Relaxed structures: P63/mmc SrCuAs(10-10) on Fd-3m Si(100)

2 cells of SrCuAs(10-10) on 5 of Si(100), with [1-210] along [01-3]; the film is strained by +1.2% and +0.9% in the plane and −0.4% along its normal. The learned potential PET-MAD placed the film on the substrate, for up to three pairs of terminations. DFT then relaxed up to 6 Å on each side of the interface, with the rest of the substrate held and the rest of the film rigid, and the same atoms of each slab alone.

The interface (24 As, 24 Cu, 10 H, 85 Si and 24 Sr atoms), relaxed in r2SCAN+rVV10:
167
Lattice="3.8403 7.6806 0 -7.6806 3.8403 0 0 0 60.48" pbc="T T F"
H -1.918 1.659 7.09
H -5.758 5.5 7.09
H -1.918 5.5 7.09
H 1.923 5.5 7.09
H -1.918 9.34 7.09
H -5.766 3.691 8.24
H -1.926 3.691 8.24
H -5.766 7.531 8.24
H -1.926 7.531 8.24
H 1.915 7.531 8.24
Si -1.92 2.223 8.463
Si -5.761 6.063 8.463
Si -1.92 6.063 8.463
Si 1.92 6.063 8.463
Si -1.92 9.904 8.463
Si -0.001 1.895 9.755
Si -3.842 5.736 9.755
Si -0.001 5.736 9.755
Si -3.842 9.576 9.755
Si -0.001 9.576 9.755
Si -3.84 3.818 11.111
Si 0 3.818 11.111
Si -3.84 7.658 11.111
Si 0 7.658 11.111
Si -3.84 11.498 11.111
Si -5.761 3.842 12.467
Si -1.921 3.842 12.467
Si 1.92 3.842 12.467
Si -1.921 7.683 12.467
Si 1.92 7.683 12.467
Si -1.92 1.92 13.822
Si -5.76 5.76 13.822
Si -1.92 5.76 13.822
Si 1.92 5.76 13.822
Si -1.92 9.601 13.822
Si -3.84 1.92 15.179
Si 0 1.92 15.179
Si -3.84 5.76 15.179
Si 0 5.76 15.179
Si -3.84 9.601 15.179
Si 0 0 16.537
Si -3.84 3.84 16.537
Si 0 3.84 16.537
Si -3.84 7.681 16.537
Si 0 7.681 16.537
Si -5.76 3.84 17.895
Si -1.92 3.84 17.895
Si 1.92 3.84 17.895
Si -1.92 7.681 17.895
Si 1.92 7.681 17.895
Si -1.92 1.92 19.253
Si -5.76 5.76 19.253
Si -1.92 5.76 19.253
Si 1.92 5.76 19.253
Si -1.92 9.601 19.253
Si -3.84 1.92 20.61
Si 0 1.92 20.61
Si -3.84 5.76 20.61
Si 0 5.76 20.61
Si -3.84 9.601 20.61
Si 0 0 21.968
Si -3.84 3.84 21.968
Si 0 3.84 21.968
Si -3.84 7.681 21.968
Si 0 7.681 21.968
Si -5.76 3.84 23.326
Si -1.92 3.84 23.326
Si 1.92 3.84 23.326
Si -1.92 7.681 23.326
Si 1.92 7.681 23.326
Si -1.92 1.92 24.684
Si -5.76 5.76 24.684
Si -1.92 5.76 24.684
Si 1.92 5.76 24.684
Si -1.92 9.601 24.684
Si -0.006 1.995 26.045
Si -3.839 5.678 26.027
Si -3.833 9.643 26.009
Si -0.015 5.775 26.065
Si -0.008 9.517 26.065
Si -3.751 7.663 27.25
Si 0.035 0.074 27.35
Si -3.872 3.737 27.41
Si -0.098 3.899 27.472
Si -0.055 7.624 27.52
Si -5.679 7.696 28.561
Si 1.99 7.739 28.707
Si -5.8 3.743 28.785
Si -2.047 3.912 28.886
Si -2.051 7.639 28.85
Si -5.106 5.746 29.792
Si 2.831 5.676 29.867
Si -2.164 1.973 30.227
Si -2.706 5.8 30.238
Si -2.4 9.548 30.197
Cu 1.162 3.579 30.785
Cu 2.371 7.613 31.027
As -0.212 1.852 31.855
As 1.483 5.63 32.07
Sr 0.18 8.617 32.918
Sr -1.439 4.665 32.954
Sr -4.943 6.55 33.126
Sr -3.248 10.422 33.134
Cu -0.424 1.841 34.307
As -4.239 3.717 34.35
As -2.316 7.555 34.404
Cu 1.563 5.633 34.452
As 0.564 3.718 35.519
As 2.441 7.617 35.5
Cu -3.257 5.617 35.563
Cu -1.358 9.488 35.562
Sr -2.335 2.771 36.742
Sr -6.155 4.689 36.747
Sr -0.406 6.611 36.749
Sr -4.225 8.52 36.775
Cu 0.558 3.734 37.98
As -3.283 5.655 37.981
Cu 2.479 7.575 37.98
As -1.363 9.495 37.981
As -0.401 1.814 39.198
Cu -4.242 3.735 39.199
As 1.519 5.655 39.198
Cu -2.322 7.575 39.199
Sr -1.362 4.695 40.421
Sr -5.203 6.615 40.42
Sr 0.558 8.535 40.421
Sr -3.282 10.455 40.42
Cu -0.402 1.814 41.641
As -4.243 3.735 41.642
Cu 1.519 5.655 41.641
As -2.323 7.575 41.642
As 0.559 3.735 42.859
Cu -3.282 5.655 42.859
As 2.479 7.575 42.859
Cu -1.362 9.495 42.859
Sr -2.322 2.775 44.082
Sr -6.163 4.694 44.08
Sr -0.402 6.615 44.082
Sr -4.242 8.535 44.08
Cu 0.558 3.734 45.302
As -3.283 5.655 45.302
Cu 2.479 7.575 45.302
As -1.363 9.495 45.302
As -0.401 1.814 46.519
Cu -4.242 3.735 46.52
As 1.519 5.655 46.519
Cu -2.322 7.575 46.52
Sr -1.362 4.695 47.742
Sr -5.203 6.615 47.741
Sr 0.558 8.535 47.742
Sr -3.282 10.455 47.741
Cu -0.404 1.815 48.957
As -4.243 3.732 48.964
Cu 1.516 5.655 48.957
As -2.323 7.573 48.964
As 0.559 3.735 50.22
Cu -3.284 5.652 50.167
As 2.479 7.576 50.22
Cu -1.364 9.493 50.167
Sr -2.305 2.764 51.328
Sr -6.182 4.707 51.327
Sr -0.385 6.604 51.328
Sr -4.262 8.547 51.327
As -3.282 5.65 52.599
As -1.361 9.49 52.599
Cu -4.241 3.73 53.407
Cu -2.321 7.57 53.407

The strained slab of P63/mmc SrCuAs(10-10) alone (24 As, 24 Cu and 24 Sr atoms), relaxed in r2SCAN+rVV10:
72
Lattice="3.8403 7.6806 0 -7.6806 3.8403 0 0 0 35.84" pbc="T T F"
Cu 0.508 3.713 6.769
Cu 2.428 7.553 6.769
As -0.452 1.792 7.569
As 1.468 5.633 7.569
Sr -1.423 4.677 8.83
Sr -5.241 6.586 8.828
Sr 0.497 8.517 8.829
Sr -3.321 10.426 8.828
Cu -0.452 1.791 10
As -4.292 3.711 9.965
Cu 1.468 5.632 9.999
As -2.372 7.552 9.965
As 0.509 3.711 11.213
Cu -3.332 5.631 11.211
As 2.429 7.551 11.213
Cu -1.412 9.472 11.211
Sr -2.378 2.755 12.428
Sr -6.206 4.668 12.428
Sr -0.458 6.595 12.428
Sr -4.286 8.508 12.428
Cu 0.509 3.711 13.644
As -3.332 5.632 13.645
Cu 2.429 7.552 13.644
As -1.412 9.472 13.645
As -0.451 1.791 14.861
Cu -4.291 3.712 14.862
As 1.469 5.632 14.861
Cu -2.371 7.552 14.862
Sr -1.412 4.672 16.084
Sr -5.252 6.592 16.083
Sr 0.508 8.512 16.084
Sr -3.332 10.432 16.083
Cu -0.451 1.791 17.305
As -4.292 3.712 17.305
Cu 1.469 5.632 17.305
As -2.372 7.552 17.305
As 0.509 3.712 18.522
Cu -3.331 5.632 18.523
As 2.429 7.552 18.522
Cu -1.411 9.472 18.523
Sr -2.372 2.752 19.745
Sr -6.212 4.671 19.744
Sr -0.452 6.592 19.745
Sr -4.292 8.512 19.744
Cu 0.509 3.711 20.966
As -3.332 5.632 20.966
Cu 2.429 7.552 20.966
As -1.412 9.472 20.966
As -0.451 1.791 22.183
Cu -4.291 3.712 22.184
As 1.469 5.632 22.183
Cu -2.371 7.552 22.184
Sr -1.412 4.672 23.406
Sr -5.252 6.592 23.405
Sr 0.508 8.512 23.406
Sr -3.332 10.432 23.405
Cu -0.453 1.792 24.621
As -4.293 3.709 24.627
Cu 1.467 5.632 24.621
As -2.372 7.55 24.627
Cu -3.333 5.629 25.831
Cu -1.413 9.47 25.831
As 0.509 3.712 25.884
As 2.429 7.553 25.884
Sr -2.355 2.74 26.991
Sr -6.231 4.684 26.991
Sr -0.434 6.581 26.991
Sr -4.311 8.524 26.991
As -3.331 5.627 28.263
As -1.411 9.467 28.263
Cu -4.291 3.707 29.07
Cu -2.371 7.547 29.07
